Relaxed structures: P31c Si3N4(10-10) on I-42d CuAlS2(101)

2 cells of Si3N4(10-10) on 3 of CuAlS2(101), with [1-213] along [1-3-1]; the film is strained by +4.2% and +2.2% in the plane and −1.9% along its normal. The learned potential PET-MAD placed the film on the substrate, for up to three pairs of terminations. DFT then relaxed up to 6 Å on each side of the interface, with the rest of the substrate held and the rest of the film rigid, and the same atoms of each slab alone.

The interface (24 Al, 24 Cu, 96 N, 48 S and 72 Si atoms), relaxed in r2SCAN+rVV10:
264
Lattice="7.9158 5.8518 0 -7.9158 5.8518 0 0 0 51.2" pbc="T T F"
S -1.652 3.98 6.629
S 3.625 3.98 6.629
S 0.986 9.832 6.629
Cu -0.097 2.683 7.239
Cu -2.736 8.535 7.239
Cu 2.542 8.535 7.239
Cu -5.603 5.254 7.867
Cu -0.326 5.254 7.867
Cu 4.951 5.254 7.867
S 1.429 1.525 8.168
S -1.209 7.377 8.168
S 4.068 7.377 8.168
Al -2.554 3.387 8.572
Al 2.724 3.387 8.572
Al 0.085 9.239 8.572
S -3.888 5.112 9.285
S 1.389 5.112 9.285
S 6.666 5.112 9.285
Al -0.009 1.062 9.867
Al -2.648 6.914 9.867
Al 2.629 6.914 9.867
S -1.331 2.801 10.424
S -3.969 8.653 10.424
S 1.308 8.653 10.424
Cu -5.279 4.571 11.028
Cu -0.001 4.571 11.028
Cu 5.276 4.571 11.028
S -6.631 6.326 11.623
S -1.354 6.326 11.623
S 3.923 6.326 11.623
Cu -2.639 2.234 12.212
Cu 2.639 2.234 12.212
Cu 0 8.086 12.212
S -3.958 4.01 12.832
S 1.319 4.01 12.832
S -1.319 9.862 12.832
Al -2.639 5.755 13.39
Al 2.639 5.755 13.39
Al 0 11.607 13.39
S -1.285 1.663 13.978
S -3.923 7.515 13.978
S 1.354 7.515 13.978
Al 0 3.424 14.567
Al -2.639 9.276 14.567
Al 2.639 9.276 14.567
S -6.597 5.169 15.125
S -1.319 5.169 15.125
S 3.958 5.169 15.125
Cu -5.277 6.945 15.745
Cu 0 6.945 15.745
Cu 5.277 6.945 15.745
S 1.285 2.853 16.333
S -1.354 8.705 16.333
S 3.923 8.705 16.333
Cu -2.639 4.614 16.922
Cu 2.639 4.614 16.922
Cu 0 10.466 16.922
S -3.958 6.39 17.542
S 1.319 6.39 17.542
S 6.597 6.39 17.542
Al 0 2.283 18.1
Al -2.639 8.134 18.1
Al 2.639 8.134 18.1
S -1.285 4.043 18.689
S 3.993 4.043 18.689
S 1.354 9.895 18.689
Al -5.26 5.809 19.285
Al 0.003 5.8 19.273
Al 5.294 5.796 19.308
S 1.288 1.692 19.848
S -1.298 7.543 19.809
S 3.988 7.565 19.841
Cu 2.578 3.505 20.418
Cu 0.033 9.318 20.489
Cu -2.493 3.381 20.642
S -3.896 5.208 20.968
S 1.231 5.238 21.05
S 6.587 5.231 21.049
Cu -0.146 1.242 21.665
Cu -2.473 6.883 21.725
Cu 2.631 7.051 21.664
S -3.79 8.726 21.951
S 1.239 8.698 22.235
S -1.372 2.912 22.642
Al -5.403 4.604 22.575
Al 5.299 4.614 22.885
Al -0.045 4.74 22.922
S -6.563 6.403 23.239
S 4.057 6.457 23.339
S -1.221 6.471 23.554
Al -4.977 7.933 23.679
S 1.831 4.09 23.993
S -4.093 4.252 24.354
Al -2.754 2.185 24.497
S -1.501 9.912 24.651
Al -1.276 7.806 25.457
Si 2.135 4.642 26.018
Si -5.564 4.651 26.024
Si -4.259 7.66 26.005
N 5.234 7.501 26.297
N -5.34 6.339 26.406
N 2.526 6.293 26.4
N -2.67 7.376 26.563
N 2.99 3.318 26.693
N 0.527 4.821 26.696
N 0.691 10.632 26.675
N 0.079 7.814 26.753
N 2.947 9.128 26.808
Si 3.623 7.534 26.866
N -0.015 1.904 27.028
Si -6.871 6.412 27.237
Si 0.957 6.439 27.225
Si -1.636 1.754 27.719
Si 0.146 3.499 27.74
Si 0.1 9.292 27.677
Si -2.34 7.647 28.247
N -1.48 3.434 28.406
Si 3.068 3.396 28.435
N -1.523 9.257 28.444
Si 2.967 9.278 28.521
N 3.734 7.685 28.644
N 1.419 3.455 28.933
N -4.055 4.859 28.939
N 3.872 4.879 28.883
N 6.5 6.25 28.924
N -6.479 6.375 28.928
N 1.327 6.371 28.913
N -3.981 7.803 28.906
N 1.31 9.291 28.949
N -1.541 6.276 29.092
Si -2.34 4.676 29.325
Si 5.588 4.747 29.295
Si 2.997 6.318 29.416
Si -4.836 6.371 29.444
Si 0.057 0.516 29.957
Si -0.012 6.373 29.982
Si 1.014 3.452 30.584
Si 0.979 9.305 30.605
N 0.123 1.964 30.945
N 0.065 4.884 30.939
N -2.598 4.39 31.041
N 5.322 4.457 31.017
N 0.101 7.82 30.961
N 0.071 10.754 30.953
N -4.82 6.264 31.179
N 3.078 6.269 31.152
N 2.546 3.35 31.452
N 2.546 9.202 31.452
Si -4.216 4.686 31.689
Si 3.7 4.686 31.689
Si -1.23 4.685 32.083
Si -1.23 10.537 32.083
Si -5.185 7.612 32.242
Si 2.731 7.612 32.242
Si -0.256 1.761 32.633
Si -0.256 7.613 32.633
N -1.41 6.278 32.867
N 6.506 6.278 32.867
N -0.868 3.336 33.166
N -0.868 9.188 33.166
N 1.348 1.461 33.265
N 1.348 7.313 33.265
N -3.816 4.903 33.377
N 4.1 4.903 33.377
N -3.875 7.809 33.387
N 4.041 7.809 33.387
Si -2.928 6.383 33.761
Si 4.988 6.383 33.761
Si -3.925 3.452 34.342
Si 3.991 3.452 34.342
Si -0.928 3.447 34.914
Si -0.928 9.299 34.914
Si 1.591 1.8 34.958
Si 1.591 7.652 34.958
N 2.416 3.377 35.15
N 2.416 9.228 35.15
N -0.098 1.974 35.449
N -2.576 3.453 35.447
N -0.098 7.826 35.449
N -2.576 9.305 35.447
N -0.098 4.901 35.453
N -2.575 6.378 35.456
N 5.341 6.378 35.456
N -0.098 10.752 35.453
N -5.494 6.301 35.753
N 2.421 6.301 35.753
Si -6.324 4.727 35.947
Si 1.591 4.727 35.947
Si -0.927 6.372 35.99
Si 6.988 6.372 35.99
Si -3.922 6.378 36.562
Si 3.994 6.378 36.562
Si -2.932 3.46 37.141
Si -2.932 9.312 37.141
N -3.88 4.883 37.519
N 4.036 4.883 37.519
N -3.817 7.83 37.525
N 4.099 7.83 37.525
N 1.344 4.385 37.639
N 1.344 10.237 37.639
N -0.87 6.263 37.738
N 7.045 6.263 37.738
N -1.412 3.35 38.033
N -1.412 9.202 38.033
Si -0.258 4.686 38.27
Si -0.258 10.538 38.27
Si -5.188 4.685 38.664
Si 2.728 4.685 38.664
Si -1.227 1.76 38.823
Si -1.227 7.612 38.823
Si -4.213 7.613 39.214
Si 3.702 7.613 39.214
N -5.368 6.278 39.448
N 2.548 6.278 39.448
N 3.09 3.336 39.748
N 3.09 9.188 39.748
N -2.61 7.313 39.846
N 5.306 7.313 39.846
N 0.083 1.958 39.919
N 0.121 4.884 39.95
N 0.083 7.81 39.919
N 0.121 10.736 39.95
Si -6.918 6.374 40.293
Si 0.998 6.374 40.293
Si 0.015 3.417 40.904
Si 0.015 9.268 40.904
Si 3.001 3.405 41.466
Si 3.001 9.257 41.466
Si -2.345 1.76 41.585
Si -2.345 7.612 41.585
N -1.452 3.295 41.865
N -1.452 9.146 41.865
N 1.356 3.381 41.967
N -6.578 6.41 41.958
N 1.337 6.41 41.958
N -4.076 7.781 41.986
N 3.84 7.781 41.986
N 1.356 9.233 41.967
N -4.265 4.784 42.261
N 3.651 4.784 42.261
Si -4.934 6.341 42.396
Si 2.982 6.341 42.396
N -1.545 6.33 42.481
N 6.371 6.33 42.481
Si 0.056 0.544 43.138
Si -1.694 4.581 43.142
Si 0.056 6.396 43.138
Si -1.694 10.432 43.142
Si 0.925 3.512 43.625
Si 0.925 9.364 43.625
N -0.066 4.831 43.843
N -0.066 10.683 43.843
Si -4.187 4.562 44.065
Si 3.729 4.562 44.065
N 0.558 1.854 44.21
N -4.896 6.233 44.226
N 3.02 6.233 44.226
N 0.558 7.706 44.21
N -2.667 4.184 44.416
N 5.249 4.184 44.416
N 2.473 3.425 44.526
N 2.473 9.277 44.526
Si 2.204 1.757 44.615
Si 2.204 7.609 44.615

The strained slab of P31c Si3N4(10-10) alone (96 N and 72 Si atoms), relaxed in r2SCAN+rVV10:
168
Lattice="7.9158 5.8518 0 -7.9158 5.8518 0 0 0 32" pbc="T T F"
Si -5.682 4.694 6.79
Si 2.234 4.694 6.79
N -5.414 6.36 6.919
N 2.502 6.36 6.919
N -2.643 7.13 7.022
N 5.273 7.13 7.022
N 3.039 3.318 7.215
N 0.59 4.789 7.228
N 3.039 9.169 7.215
N 0.59 10.64 7.228
Si -4.168 7.509 7.38
Si 3.748 7.509 7.38
N -0.039 1.911 7.605
N -0.039 7.762 7.605
Si -6.96 6.438 7.814
Si 0.955 6.438 7.814
Si -1.667 1.67 8.298
Si 0.084 3.484 8.295
Si -1.667 7.522 8.298
Si 0.084 9.336 8.295
N -1.519 3.419 8.954
Si 2.994 3.439 9.035
N -1.519 9.27 8.954
Si 2.994 9.291 9.035
N -4.253 7.725 9.181
N 3.663 7.725 9.181
N 1.352 3.493 9.491
N -4.057 4.873 9.459
N 3.859 4.873 9.459
N -6.541 6.31 9.482
N 1.375 6.31 9.482
N 1.352 9.345 9.491
N -1.425 6.229 9.564
N 6.491 6.229 9.564
Si -2.325 4.705 9.839
Si 5.591 4.705 9.84
Si -4.896 6.342 9.984
Si 3.02 6.341 9.984
Si 0.033 0.492 10.543
Si 0.033 6.344 10.543
Si 1.008 3.45 11.153
Si 1.009 9.302 11.153
N 0.138 1.958 11.504
N 0.099 4.886 11.534
N 0.138 7.81 11.504
N 0.099 10.738 11.534
N -2.583 4.43 11.57
N 5.333 4.429 11.57
N -4.802 6.279 11.711
N 3.114 6.279 11.711
N 2.561 3.35 12.002
N 2.561 9.202 12.002
Si -4.201 4.687 12.24
Si 3.715 4.687 12.24
Si -1.215 4.685 12.633
Si -1.215 10.537 12.633
Si -5.169 7.613 12.792
Si 2.746 7.613 12.792
Si -0.24 1.762 13.184
Si -0.24 7.614 13.184
N -1.395 6.278 13.417
N 6.521 6.278 13.417
N -0.853 3.336 13.717
N -0.853 9.188 13.717
N 1.364 1.461 13.815
N 1.363 7.313 13.815
N -3.801 4.903 13.928
N 4.115 4.903 13.928
N -3.859 7.809 13.937
N 4.056 7.809 13.937
Si -2.913 6.383 14.311
Si 5.003 6.383 14.311
Si -3.909 3.453 14.893
Si 4.006 3.453 14.893
Si 1.607 1.801 15.508
Si -0.913 3.447 15.464
Si 1.607 7.652 15.508
Si -0.913 9.299 15.464
N 2.432 3.377 15.7
N 2.432 9.229 15.7
N -0.083 1.974 15.999
N -2.56 3.454 15.998
N -0.083 4.901 16.003
N -2.56 6.378 16.006
N 5.356 6.378 16.006
N -0.083 7.826 15.999
N -2.56 9.306 15.998
N -0.083 10.753 16.003
N -5.479 6.301 16.303
N 2.437 6.301 16.303
Si -6.309 4.728 16.498
Si 1.607 4.727 16.498
Si -0.912 6.372 16.54
Si 7.004 6.372 16.54
Si -3.907 6.379 17.113
Si 4.009 6.379 17.113
Si -2.917 3.46 17.692
Si -2.917 9.312 17.692
N -3.865 4.884 18.069
N 4.051 4.884 18.069
N -3.801 7.83 18.075
N 4.114 7.83 18.075
N 1.36 4.386 18.189
N 1.36 10.238 18.189
N -0.855 6.263 18.288
N 7.061 6.263 18.288
N -1.397 3.35 18.584
N -1.397 9.202 18.584
Si -0.243 4.687 18.821
Si -0.243 10.539 18.821
Si -5.173 4.685 19.215
Si 2.743 4.685 19.215
Si -1.212 1.761 19.373
Si -1.212 7.613 19.373
Si -4.198 7.614 19.765
Si 3.718 7.614 19.765
N -5.353 6.278 19.999
N 2.563 6.278 19.999
N 3.105 3.336 20.298
N 3.105 9.188 20.298
N -2.594 7.313 20.396
N 5.321 7.313 20.396
N 0.098 1.959 20.469
N 0.136 4.884 20.5
N 0.098 7.811 20.469
N 0.136 10.736 20.5
Si -6.902 6.375 20.843
Si 1.013 6.375 20.843
Si 0.03 3.417 21.454
Si 0.03 9.269 21.454
Si 3.017 3.406 22.016
Si 3.017 9.258 22.016
Si -2.329 1.76 22.135
Si -2.329 7.612 22.135
N -1.437 3.295 22.416
N -1.437 9.147 22.416
N 1.371 3.381 22.517
N -6.563 6.41 22.508
N 1.353 6.41 22.508
N -4.061 7.782 22.537
N 3.855 7.782 22.537
N 1.371 9.233 22.517
N -4.25 4.785 22.812
N 3.666 4.785 22.812
Si -4.919 6.341 22.947
Si 2.997 6.341 22.947
N -1.53 6.33 23.032
N 6.386 6.33 23.032
Si 0.072 0.545 23.689
Si -1.678 4.581 23.693
Si 0.072 6.397 23.689
Si -1.678 10.433 23.693
Si 0.94 3.513 24.175
Si 0.94 9.365 24.175
N -0.05 4.831 24.393
N -0.05 10.683 24.393
Si -4.172 4.563 24.616
Si 3.744 4.563 24.616
N 0.573 1.854 24.761
N -4.881 6.233 24.777
N 3.035 6.233 24.777
N 0.573 7.706 24.761
N -2.652 4.184 24.967
N 5.264 4.184 24.967
N 2.489 3.425 25.076
N 2.489 9.277 25.076
Si 2.219 1.757 25.165
Si 2.219 7.609 25.165

The interface (24 Al, 24 Cu, 96 N, 48 S and 72 Si atoms), relaxed in r2SCAN+rVV10:
264
Lattice="7.9158 5.8518 0 -7.9158 5.8518 0 0 0 51.2" pbc="T T F"
S 1.328 1.626 6.515
S -1.311 7.478 6.515
S 3.966 7.478 6.515
S -3.97 5.178 7.447
S 1.307 5.178 7.447
S 6.584 5.178 7.447
Al -3.052 3.203 7.673
Al 2.225 3.203 7.673
Al -0.414 9.055 7.673
Al 0.011 0.973 8.153
Al -2.628 6.825 8.153
Al 2.65 6.825 8.153
S -1.227 2.791 8.856
S -3.866 8.643 8.856
S 1.412 8.643 8.856
Cu -5.121 4.574 9.315
Cu 0.156 4.574 9.315
Cu 5.434 4.574 9.315
S -6.626 6.269 9.969
S -1.349 6.269 9.969
S 3.929 6.269 9.969
Cu -2.68 2.208 10.519
Cu 2.597 2.208 10.519
Cu -0.042 8.059 10.519
S -3.945 4.004 11.195
S 1.332 4.004 11.195
S -1.307 9.855 11.195
Al -2.639 5.755 11.743
Al 2.639 5.755 11.743
Al 0 11.607 11.743
S -1.285 1.663 12.332
S -3.923 7.515 12.332
S 1.354 7.515 12.332
Al 0 3.424 12.921
Al -2.639 9.276 12.921
Al 2.639 9.276 12.921
S -6.597 5.169 13.479
S -1.319 5.169 13.479
S 3.958 5.169 13.479
Cu -5.277 6.945 14.098
Cu 0 6.945 14.098
Cu 5.277 6.945 14.098
S 1.285 2.853 14.687
S -1.354 8.705 14.687
S 3.923 8.705 14.687
Cu -2.639 4.614 15.276
Cu 2.639 4.614 15.276
Cu 0 10.466 15.276
S -3.958 6.39 15.896
S 1.319 6.39 15.896
S 6.597 6.39 15.896
Al 0 2.283 16.453
Al -2.639 8.134 16.453
Al 2.639 8.134 16.453
S -1.285 4.043 17.042
S 3.993 4.043 17.042
S 1.354 9.895 17.042
Al -5.277 5.803 17.631
Al 0 5.803 17.631
Al 5.277 5.803 17.631
S 1.319 1.696 18.189
S -1.319 7.548 18.189
S 3.958 7.548 18.189
Cu -2.639 3.472 18.809
Cu 2.639 3.472 18.809
Cu 0 9.324 18.809
S -3.977 5.211 19.383
S 6.549 5.232 19.41
S 1.346 5.277 19.36
Cu -0.001 1.125 19.992
Cu -2.693 7.01 19.952
Cu 2.705 7.023 20.073
S -1.294 2.928 20.604
S 3.951 2.953 20.581
S 1.311 8.775 20.598
Al 0.028 4.684 21.072
Al -5.189 4.581 21.189
Al 5.261 4.69 21.197
S -1.261 6.435 21.638
S -6.453 6.387 21.652
S 4.109 6.538 21.854
Al -0.133 8.287 22.274
Al 2.705 2.29 22.352
Al -2.504 2.454 22.467
S 1.478 4.204 22.742
S -3.98 4.037 23.022
Cu 7.716 5.822 22.98
Cu -2.869 6.026 23.045
S -1.494 9.901 22.993
Cu 2.398 6.182 23.228
S -0.877 1.852 23.99
S 1.058 7.745 24.053
S -4.158 7.527 24.179
Cu 0.294 4.12 24.515
Cu -3.989 5.61 25.192
Cu 4.384 3.328 25.331
Si -0.147 2.065 26.042
Si 0.16 7.934 26.011
N -0.309 3.851 26.365
N -0.25 9.604 26.429
N 4.88 4.582 26.583
N -3.074 4.677 26.574
N 1.497 2.195 26.708
N -0.764 6.658 26.719
N -0.833 0.727 26.805
N 1.696 8.081 26.844
Si 6.47 4.918 26.91
Si -1.495 5.049 26.886
N -5.666 5.174 27.144
N 2.253 5.158 27.159
Si 1.213 3.827 27.329
Si 1.237 9.673 27.372
Si -5.87 6.773 27.8
Si 2.113 6.759 27.849
Si -4.058 4.993 27.928
Si 3.872 4.961 27.901
Si -0.815 0.877 28.549
N -4.246 6.727 28.492
N 3.726 6.679 28.512
Si -0.779 6.781 28.5
N 6.403 5.147 28.715
N -1.485 5.192 28.675
N 0.825 0.918 29.031
N -1.683 2.322 28.976
N 0.795 3.737 29
N 0.839 6.763 29.034
N -1.682 8.166 28.991
N 0.806 9.613 29.041
N -4.287 3.669 29.126
N 3.613 3.656 29.112
Si -3.401 7.989 29.39
Si 4.524 7.983 29.39
Si -0.852 3.795 29.5
Si -0.845 9.631 29.523
Si 2.134 3.773 30.075
Si 2.145 9.629 30.095
Si 1.175 0.882 30.688
Si 1.169 6.73 30.692
N -5.862 5.246 31.046
N 2.041 5.237 31.041
N 2.086 2.319 31.068
N -3.148 7.706 31.113
N 4.771 7.709 31.114
N 2.091 8.165 31.07
N -0.938 3.721 31.235
N -0.934 9.565 31.253
N -0.375 0.784 31.543
N -0.375 6.636 31.543
Si -1.529 2.12 31.78
Si -1.529 7.972 31.78
Si -4.515 7.971 32.174
Si 3.401 7.971 32.174
Si -0.56 5.046 32.333
Si -0.56 10.898 32.333
Si -5.49 5.047 32.724
Si 2.426 5.047 32.724
N -4.335 3.712 32.958
N 3.581 3.712 32.958
N -4.877 6.622 33.257
N 3.039 6.622 33.257
N 0.822 4.747 33.356
N 0.822 10.599 33.356
N -1.929 2.337 33.468
N -1.871 5.243 33.477
N 6.045 5.243 33.477
N -1.929 8.189 33.468
Si -2.817 3.817 33.852
Si 5.099 3.817 33.852
Si -1.82 6.738 34.433
Si 6.095 6.738 34.433
Si 0.579 5.086 35.049
Si -4.817 6.732 35.005
Si 3.098 6.732 35.005
Si 0.579 10.938 35.049
N -0.246 0.811 35.24
N -0.246 6.662 35.24
N 2.269 2.335 35.544
N -3.17 3.812 35.547
N 4.746 3.812 35.547
N -5.647 5.26 35.54
N 2.269 5.26 35.54
N -3.17 6.739 35.538
N 4.746 6.739 35.538
N 2.269 8.187 35.544
N -0.251 3.735 35.843
N -0.251 9.587 35.843
Si 0.579 2.161 36.038
Si 0.579 8.013 36.038
Si -4.818 3.806 36.081
Si 3.098 3.806 36.081
Si -1.823 3.812 36.653
Si -1.823 9.664 36.653
Si -2.813 6.746 37.232
Si 5.102 6.746 37.232
N -1.865 2.318 37.61
N -1.929 5.264 37.616
N 5.987 5.264 37.616
N -1.865 8.169 37.61
N 0.826 1.819 37.73
N 0.826 7.671 37.73
N -4.875 3.697 37.829
N 3.041 3.697 37.829
N -4.333 6.636 38.124
N 3.583 6.636 38.124
Si 2.429 2.12 38.361
Si 2.429 7.972 38.361
Si -0.557 2.119 38.755
Si -0.557 7.971 38.755
Si -4.518 5.046 38.914
Si 3.397 5.046 38.914
Si -1.532 5.047 39.305
Si 6.384 5.047 39.305
N -0.377 3.712 39.539
N -0.377 9.564 39.539
N -0.919 0.77 39.838
N -0.919 6.622 39.838
N -3.135 4.747 39.937
N 4.78 4.747 39.937
N 2.05 2.318 40.041
N -5.828 5.244 40.01
N 2.087 5.244 40.01
N 2.05 8.17 40.041
Si 1.173 3.808 40.383
Si 1.173 9.66 40.383
Si -5.76 6.702 40.995
Si 2.155 6.702 40.995
Si -0.831 0.839 41.557
Si -0.831 6.691 41.557
Si -3.401 5.046 41.676
Si 4.515 5.046 41.676
N 0.833 3.844 42.049
N -4.293 6.58 41.956
N 3.623 6.58 41.956
N 0.833 9.696 42.049
N 0.815 0.815 42.058
N -1.669 5.215 42.077
N 6.247 5.215 42.077
N 0.815 6.667 42.058
N -1.48 2.218 42.352
N -1.48 8.07 42.352
Si -0.811 3.775 42.487
Si -0.811 9.627 42.487
N -4.2 3.764 42.572
N 3.716 3.764 42.572
Si 2.114 3.83 43.229
Si -4.052 7.867 43.233
Si 3.864 7.867 43.233
Si 2.114 9.682 43.229
Si 1.246 0.947 43.716
Si 1.246 6.798 43.716
N 2.236 2.265 43.934
N 2.236 8.117 43.934
Si -1.558 1.997 44.156
Si -1.558 7.848 44.156
N -0.849 3.667 44.317
N -6.303 5.14 44.301
N 1.613 5.14 44.301
N -0.849 9.519 44.317
N -3.078 7.47 44.507
N 4.838 7.47 44.507
N -0.303 0.859 44.616
N -0.303 6.711 44.616
Si -0.033 5.043 44.706
Si -0.033 10.895 44.706

The interface (24 Al, 24 Cu, 96 N, 48 S and 72 Si atoms), relaxed in r2SCAN+rVV10:
264
Lattice="7.9158 5.8518 0 -7.9158 5.8518 0 0 0 51.84" pbc="T T F"
S -1.652 3.98 6.672
S 3.625 3.98 6.672
S 0.986 9.832 6.672
Cu -0.097 2.683 7.281
Cu -2.736 8.535 7.281
Cu 2.542 8.535 7.281
Cu -5.603 5.254 7.91
Cu -0.326 5.254 7.91
Cu 4.951 5.254 7.91
S 1.429 1.525 8.211
S -1.209 7.377 8.211
S 4.068 7.377 8.211
Al -2.554 3.387 8.614
Al 2.724 3.387 8.614
Al 0.085 9.239 8.614
S -3.888 5.112 9.328
S 1.389 5.112 9.328
S 6.666 5.112 9.328
Al -0.009 1.062 9.909
Al -2.648 6.914 9.909
Al 2.629 6.914 9.909
S -1.331 2.801 10.467
S -3.969 8.653 10.467
S 1.308 8.653 10.467
Cu -5.279 4.571 11.071
Cu -0.001 4.571 11.071
Cu 5.276 4.571 11.071
S -6.631 6.326 11.666
S -1.354 6.326 11.666
S 3.923 6.326 11.666
Cu -2.639 2.234 12.255
Cu 2.639 2.234 12.255
Cu 0 8.086 12.255
S -3.958 4.01 12.874
S 1.319 4.01 12.874
S -1.319 9.862 12.874
Al -2.639 5.755 13.432
Al 2.639 5.755 13.432
Al 0 11.607 13.432
S -1.285 1.663 14.021
S -3.923 7.515 14.021
S 1.354 7.515 14.021
Al 0 3.424 14.61
Al -2.639 9.276 14.61
Al 2.639 9.276 14.61
S -6.597 5.169 15.167
S -1.319 5.169 15.167
S 3.958 5.169 15.167
Cu -5.277 6.945 15.787
Cu 0 6.945 15.787
Cu 5.277 6.945 15.787
S 1.285 2.853 16.376
S -1.354 8.705 16.376
S 3.923 8.705 16.376
Cu -2.639 4.614 16.965
Cu 2.639 4.614 16.965
Cu 0 10.466 16.965
S -3.958 6.39 17.585
S 1.319 6.39 17.585
S 6.597 6.39 17.585
Al 0 2.283 18.142
Al -2.639 8.134 18.142
Al 2.639 8.134 18.142
S -1.285 4.043 18.731
S 3.993 4.043 18.731
S 1.354 9.895 18.731
Al -5.257 5.796 19.336
Al 0.03 5.77 19.344
Al 5.265 5.814 19.333
S 1.418 1.776 19.788
S -1.289 7.527 19.881
S 3.875 7.51 19.927
Cu -2.708 3.441 20.428
Cu -0.069 9.375 20.452
Cu 2.776 3.508 20.578
S -3.995 5.192 21.109
S 6.568 5.331 21.124
S 1.273 5.14 21.15
Cu -0.043 1.296 21.441
Cu -2.489 6.818 21.709
Cu 2.41 7.099 21.69
S -3.539 8.845 22.215
S -1.495 2.83 22.281
S 1.191 8.963 22.32
Al 0.009 4.379 22.901
Al -5.383 4.949 22.923
Al 5.304 4.872 22.968
S -6.342 6.919 23.029
S 3.677 6.344 23.448
S -1.277 6.07 23.533
Al 3.088 2.491 23.921
Al 0.14 7.718 23.87
Al -2.163 1.833 24.203
S 1.562 4.049 24.672
S 6.695 5.511 24.717
S -4.338 4.751 24.871
N 1.52 7.571 25.198
N -0.974 2.63 25.441
N -3.861 7.891 25.449
N -0.937 8.459 25.36
N 4.459 8.03 25.529
Si 3.105 7.08 25.64
Si 0.615 2.474 25.927
Si -4.861 6.505 25.918
N -6.527 6.842 25.952
Si 0.486 8.393 26.188
Si -2.417 8.316 26.276
Si -2.193 2.514 26.591
Si 6.506 5.406 26.973
N 2.937 6.521 27.343
N -2.346 9.788 27.326
Si -1.399 5.487 27.384
N -2.236 6.931 27.445
N -2.238 4.013 27.5
N -4.874 6.237 27.62
N 5.752 6.876 27.571
N 0.728 2.553 27.672
N 0.71 8.274 27.814
N 0.145 11.118 27.802
N 0.203 5.389 27.922
Si -6.563 6.698 27.851
Si 1.403 6.692 28.171
Si 4.315 6.697 28.512
Si -3.596 6.707 28.597
Si 0.365 3.768 28.769
Si 0.313 9.683 28.782
Si -2.693 9.635 29.051
Si -2.661 3.768 29.179
N -3.809 8.293 29.342
N 4.101 8.295 29.332
N 4.57 5.342 29.622
N -3.202 5.369 29.676
N -1.092 9.388 29.738
N -1.039 3.516 29.763
N -6.215 6.902 29.759
N 1.788 6.874 29.836
N 1.651 3.982 29.902
N 1.627 9.833 29.902
Si 2.569 2.503 30.218
Si 2.594 8.407 30.239
Si -6.329 5.517 30.789
Si 1.601 5.456 30.839
Si -0.812 3.829 31.434
Si -3.331 5.476 31.39
Si 4.585 5.476 31.39
Si -0.812 9.681 31.434
N 0.013 5.405 31.625
N 0.013 11.257 31.625
N 2.938 2.555 31.931
N -2.501 4.003 31.924
N 5.415 4.003 31.924
N -4.979 5.482 31.923
N 2.937 5.482 31.923
N -2.501 6.93 31.929
N 5.415 6.93 31.929
N 2.938 8.407 31.931
N 0.018 2.478 32.228
N 0.018 8.33 32.228
Si -0.812 0.904 32.423
Si -0.812 6.756 32.423
Si -3.33 2.549 32.466
Si -3.33 8.401 32.466
Si 1.591 2.555 33.038
Si 1.591 8.407 33.038
Si -5.335 5.489 33.617
Si 2.581 5.489 33.617
N 1.696 4.007 34.001
N -6.283 6.912 33.995
N 1.633 6.912 33.995
N 1.696 9.859 34.001
N -1.059 6.414 34.115
N 6.857 6.414 34.115
N -3.273 2.44 34.214
N -3.273 8.292 34.214
N -3.815 5.379 34.509
N 4.101 5.379 34.509
Si -2.661 6.715 34.746
Si 5.255 6.715 34.746
Si 0.325 0.862 35.14
Si 0.325 6.714 35.14
Si -3.63 3.789 35.299
Si 4.286 3.79 35.299
Si 1.299 3.79 35.69
Si 1.299 9.642 35.69
N 0.145 2.455 35.924
N 0.145 8.307 35.924
N -7.229 5.365 36.223
N 0.687 5.365 36.223
N 2.903 3.49 36.322
N 2.903 9.342 36.322
N -2.32 3.986 36.444
N -2.261 6.932 36.434
N 5.655 6.932 36.434
N -2.32 9.838 36.444
Si -1.373 2.56 36.818
Si -1.373 8.412 36.818
Si -2.37 5.481 37.399
Si 5.546 5.481 37.399
Si -4.769 3.829 38.015
Si 3.146 3.829 38.015
Si -7.289 5.476 37.971
Si 0.627 5.476 37.971
N -3.944 5.405 38.207
N 3.971 5.405 38.207
N 1.457 1.078 38.51
N -1.02 2.555 38.513
N 1.457 4.003 38.506
N -1.021 5.482 38.504
N 6.895 5.482 38.504
N 1.457 6.93 38.51
N -1.02 8.407 38.513
N 1.457 9.855 38.506
N -3.94 8.33 38.81
N 3.976 8.33 38.81
Si 0.628 2.549 39.047
Si -4.769 6.756 39.004
Si 3.146 6.756 39.004
Si 0.627 8.401 39.047
Si -2.367 2.555 39.619
Si -2.367 8.407 39.619
Si -1.364 5.481 40.187
Si 6.552 5.481 40.187
N -2.232 3.989 40.587
N -2.318 6.904 40.561
N 5.598 6.904 40.561
N -2.232 9.841 40.587
N -5.017 6.446 40.694
N 2.899 6.446 40.694
N 0.674 2.459 40.796
N 0.674 8.311 40.796
N 0.146 5.392 41.076
N 0.146 11.243 41.076
Si -6.643 6.717 41.316
Si 1.273 6.717 41.316
Si -3.608 6.666 41.707
Si 4.308 6.666 41.707
Si 0.35 3.833 41.904
Si 0.35 9.685 41.904
Si -2.602 3.798 42.274
Si -2.602 9.65 42.274
N -3.757 8.291 42.51
N 4.158 8.291 42.51
N -3.257 5.348 42.771
N 4.659 5.348 42.771
N -1.018 3.554 42.943
N 1.751 4.061 42.949
N -1.018 9.406 42.943
N 1.751 9.913 42.949
Si 2.546 2.601 42.98
N -6.237 7.001 42.977
N 1.679 7.001 42.977
Si 2.546 8.452 42.98
Si -6.271 5.607 44.138
Si 1.645 5.607 44.138
Si -0.993 4.388 44.484
Si -3.549 5.231 44.525
Si 4.366 5.231 44.525
Si -0.993 10.239 44.484
N 0.156 5.45 44.802
N 0.156 11.301 44.802
N -4.941 5.779 45.09
N 2.975 5.779 45.09
N -2.463 4.229 45.189
N 5.452 4.229 45.189
